Relaxed surfaces of Cs2NiAs2 (Pmma)

Miller indices refer to the conventional cell with roughly a = 6.2 Å, b = 7.2 Å, c = 8.4 Å. A slab's termination, or an adsorbate's site, needn't be the most stable one. Unless it was free, the lattice is the bulk crystal's, which may come from another functional.

A (001) slab (8 As, 8 Cs and 4 Ni atoms), relaxed in r2SCAN:
20
Lattice="6.1539 0 0 0 7.2302 0 0 0 30.3491" pbc="T T F"
Cs 1.538 0 8.168
As 4.615 1.204 9.833
Cs 1.538 3.615 9.846
As 4.615 6.026 9.833
Ni 0.012 0 11.129
Ni 3.065 0 11.129
As 1.538 1.204 12.462
Cs 4.615 3.615 12.544
As 1.538 6.026 12.462
Cs 4.615 0 14.079
Cs 1.538 0 16.27
Cs 1.538 3.615 17.806
As 4.615 1.204 17.887
As 4.615 6.026 17.887
Ni 3.089 0 19.22
Ni 6.142 0 19.22
As 1.538 1.204 20.516
Cs 4.615 3.615 20.503
As 1.538 6.026 20.516
Cs 4.615 0 22.182

A (010) slab (8 As, 8 Cs and 4 Ni atoms), relaxed in r2SCAN with the first 6 atoms held:
20
Lattice="6.1539 0 0 0 8.0792 0 0 0 30.8403" pbc="T T F"
As 4.615 1.315 13.008
As 1.538 6.765 13.008
Cs 1.538 1.384 15.42
Cs 4.615 6.696 15.42
As 4.615 1.315 17.832
As 1.538 6.765 17.832
Cs 4.615 6.714 8.631
As 4.615 1.293 10.62
As 1.538 6.823 10.582
Cs 1.538 2.829 10.943
Ni 3.096 8.053 11.853
Ni 6.135 8.053 11.853
Cs 4.615 4.957 12.115
Cs 1.538 3.122 18.726
Ni 0.019 0.026 18.988
Ni 3.058 0.026 18.988
Cs 4.615 5.25 19.897
As 1.538 6.786 20.22
As 4.615 1.256 20.259
Cs 1.538 1.366 22.209

A (011) slab (12 As, 12 Cs and 6 Ni atoms), relaxed in r2SCAN:
30
Lattice="6.1539 0 0 0 10.842 0 0 0 31.0833" pbc="T T F"
Cs 1.538 6.232 7.764
As 4.615 4.862 8.588
Cs 4.615 1.498 8.908
As 1.538 3.02 10.223
As 4.615 6.573 10.258
Ni 3.083 4.797 10.361
Ni 6.148 4.797 10.361
Cs 1.538 8.107 11.776
As 1.538 4.555 12.108
Cs 4.615 2.795 12.569
Cs 1.538 0.813 13.419
As 4.615 9.863 13.773
Cs 4.615 6.323 13.916
As 1.538 7.878 15.463
Ni 0 9.643 15.542
Ni 3.077 9.643 15.542
As 4.615 0.566 15.62
Cs 1.538 2.121 17.168
As 1.538 9.423 17.31
Cs 4.615 7.631 17.664
Cs 1.538 5.649 18.514
As 4.615 3.89 18.976
Cs 4.615 0.337 19.307
Ni 0.006 3.647 20.723
Ni 3.071 3.647 20.723
As 1.538 1.871 20.826
As 4.615 5.424 20.86
Cs 1.538 6.946 22.176
As 1.538 3.582 22.495
Cs 4.615 2.212 23.319

A (021) slab (16 As, 16 Cs and 8 Ni atoms), relaxed in r2SCAN with the first 16 atoms held:
40
Lattice="6.1539 0 0 0 17.7022 0 0 0 29.5498" pbc="T T F"
As 1.538 4.215 12.564
Cs 1.538 16.02 12.56
Ni 0 5.906 13.125
Ni 3.077 5.906 13.125
As 4.615 7.597 13.686
Cs 4.615 13.494 13.69
Cs 4.615 3.218 14.328
As 1.538 5.198 14.76
As 4.615 16.942 14.79
Cs 1.538 1.22 15.222
Cs 1.538 8.645 15.86
As 1.538 14.542 15.863
Ni 0 16.234 16.425
Ni 3.077 16.234 16.425
As 4.615 0.223 16.986
Cs 4.615 6.12 16.99
Cs 1.538 15.324 7.937
As 4.615 13.736 8.492
Cs 4.615 10.228 9.451
As 1.538 11.853 9.484
Cs 1.538 6.181 9.614
Ni 3.152 13.332 10.268
Ni 6.079 13.332 10.268
As 4.615 15.151 10.443
Cs 4.615 3.08 10.621
As 4.615 6.626 11.478
As 1.538 12.628 11.799
Cs 1.538 9.081 12.171
Cs 4.615 13.059 17.379
As 4.615 9.512 17.751
As 1.538 15.514 18.071
Cs 1.538 1.358 18.929
As 1.538 6.988 19.107
Ni 0.075 8.808 19.282
Ni 3.002 8.808 19.282
Cs 4.615 15.959 19.936
As 4.615 10.287 20.066
Cs 1.538 11.912 20.099
As 1.538 8.404 21.058
Cs 4.615 6.816 21.613
